Relaxed surfaces of SYO2Sc (P3m1)

Miller indices refer to the conventional cell with roughly a = 3.7 Å, c = 6.3 Å. A slab's termination, or an adsorbate's site, needn't be the most stable one. Unless it was free, the lattice is the bulk crystal's, which may come from another functional.

A (01-11) slab (10 O, 5 S, 5 Sc and 5 Y atoms), relaxed in r2SCAN with the first 7 atoms held:
25
Lattice="3.6744 0 0 -1.8372 7.1578 0 0 0 28.3829" pbc="T T F"
O 1.837 4.678 12.182
O 1.837 7.094 13.351
Sc 1.837 0.821 14.096
S 0 2.887 14.255
Y 1.837 5.036 14.372
O 0 6.093 15.032
O 1.837 1.351 16.201
O 1.837 4.271 7.869
S 0 0.11 8.379
Sc 0 5.088 8.482
Y 1.837 2.194 8.683
O 0 3.191 9.411
O 0 5.681 10.507
Sc 1.837 6.57 11.207
S 1.837 1.456 11.4
Y 0 3.611 11.537
Sc 0 2.216 16.884
S 1.837 4.327 17.059
Y 0 6.46 17.264
O 0 0.358 17.932
O 0 2.802 18.905
Sc 1.837 3.664 19.571
Y 0 0.867 20.103
S 0 5.696 20.101
O 1.837 1.945 20.646

A (11-20) slab (12 O, 6 S, 6 Sc and 6 Y atoms), relaxed in r2SCAN:
30
Lattice="6.3643 0 0 0 6.4116 0 0 0 24.4861" pbc="T T F"
S 6.294 6.38 7.52
O 4.266 2.673 7.625
Y 2.167 2.081 7.686
O 2.247 4.227 7.859
Sc 4.25 4.655 7.977
S 3.127 0.15 9.424
Y 5.306 1.869 9.389
O 1.041 2.566 9.449
Sc 1.05 4.736 9.433
O 5.287 4.212 9.615
S 6.347 0.057 11.325
Y 2.108 1.933 11.327
O 4.235 2.555 11.328
O 2.126 4.228 11.304
Sc 4.245 4.651 11.413
Sc 1.063 4.651 13.073
S 3.165 0.057 13.161
Y 5.29 1.933 13.159
O 1.053 2.555 13.158
O 5.308 4.228 13.182
O 2.105 4.212 14.871
O 4.223 2.566 15.037
S 6.309 0.15 15.062
Y 2.123 1.869 15.097
Sc 4.232 4.736 15.054
Sc 1.068 4.655 16.509
O 5.429 4.227 16.627
Y 5.349 2.081 16.8
O 1.084 2.673 16.861
S 3.112 6.38 16.967

A (0001) slab (4 O, 2 S, 2 Sc and 2 Y atoms), relaxed in r2SCAN with the first 4 atoms held:
10
Lattice="3.6744 0 0 -1.8372 3.1822 0 0 0 26.4786" pbc="T T F"
Y 0 2.121 11.764
O 1.837 1.061 12.417
O 0 2.121 14.062
Sc 1.837 1.061 14.523
O 0 2.121 7.587
Sc 1.837 1.061 8.122
S 0 0 9.857
S 0 0 16.274
Y 0 2.121 18.181
O 1.837 1.061 18.818

A (01-12) slab (12 O, 6 S, 6 Sc and 6 Y atoms), relaxed in r2SCAN with the first 10 atoms held:
30
Lattice="3.6744 0 0 0 9.034 0 0 0 27.6602" pbc="T T F"
Y 1.837 6.606 12.167
O 0 7.816 12.46
S 0 4.529 12.734
O 0 1.444 12.807
Sc 1.837 2.519 13.235
Y 0 8.848 14.425
O 1.837 1.024 14.718
S 1.837 6.771 14.992
O 1.837 3.686 15.065
Sc 0 4.76 15.493
Y 1.837 2.045 7.873
O 0 3.224 7.894
S 0 0.06 8.026
O 0 6.272 8.476
Sc 1.837 7.154 8.814
Y 0 4.476 9.729
O 1.837 5.587 10.24
S 1.837 2.329 10.49
O 1.837 8.308 10.579
Sc 0 0.302 10.976
Y 1.837 2.088 16.674
O 0 3.264 17.025
S 0 9.011 17.168
O 0 5.905 17.37
Sc 1.837 6.842 17.871
Y 0 4.289 18.997
O 1.837 5.372 19.254
O 1.837 8.194 19.525
Sc 0 0.17 19.557
S 1.837 2.138 19.663
